Relaxed structures: AlVN2H

Biaxial strain was applied to AlVN2H in the (0001) plane. Positive strain is tensile. Indices refer to the conventional cell of the ordered crystal (P-6m2). The atoms and the rest of the lattice relaxed, so that the only stress is the imposed one.

AlVN2H (P-6m2), -1% biaxial strain in the (0001) plane, spin-polarized, relaxed in PBEsol (VASP):
{"group": "P-6m2", "cell": {"a": 2.879, "c": 6.013}, "sites": [["Al", "1e", "2/3", "1/3", 0], ["H", "1a", 0, 0, 0], ["N", "2i", "2/3", "1/3", 0.3095], ["V", "1b", 0, 0, 0.5]]}

AlVN2H (P-6m2), +1% biaxial strain in the (0001) plane, spin-polarized, relaxed in PBEsol (VASP):
{"group": "P-6m2", "cell": {"a": 2.937, "c": 5.993}, "sites": [["Al", "1e", "2/3", "1/3", 0], ["H", "1a", 0, 0, 0], ["N", "2i", "2/3", "1/3", 0.3101], ["V", "1b", 0, 0, 0.5]]}

AlVN2H (P-6m2), +2% biaxial strain in the (0001) plane, spin-polarized, relaxed in PBEsol (VASP):
{"group": "P-6m2", "cell": {"a": 2.967, "c": 5.984}, "sites": [["Al", "1e", "2/3", "1/3", 0], ["H", "1a", 0, 0, 0], ["N", "2i", "2/3", "1/3", 0.3103], ["V", "1b", 0, 0, 0.5]]}

AlVN2H (P-6m2), +2% biaxial strain in the (0001) plane, other dimensions held, spin-polarized, relaxed in PBEsol (VASP):
{"group": "P-6m2", "cell": {"a": 2.967, "c": 6.003}, "sites": [["Al", "1e", "2/3", "1/3", 0], ["H", "1a", 0, 0, 0], ["N", "2i", "2/3", "1/3", 0.3104], ["V", "1b", 0, 0, 0.5]]}
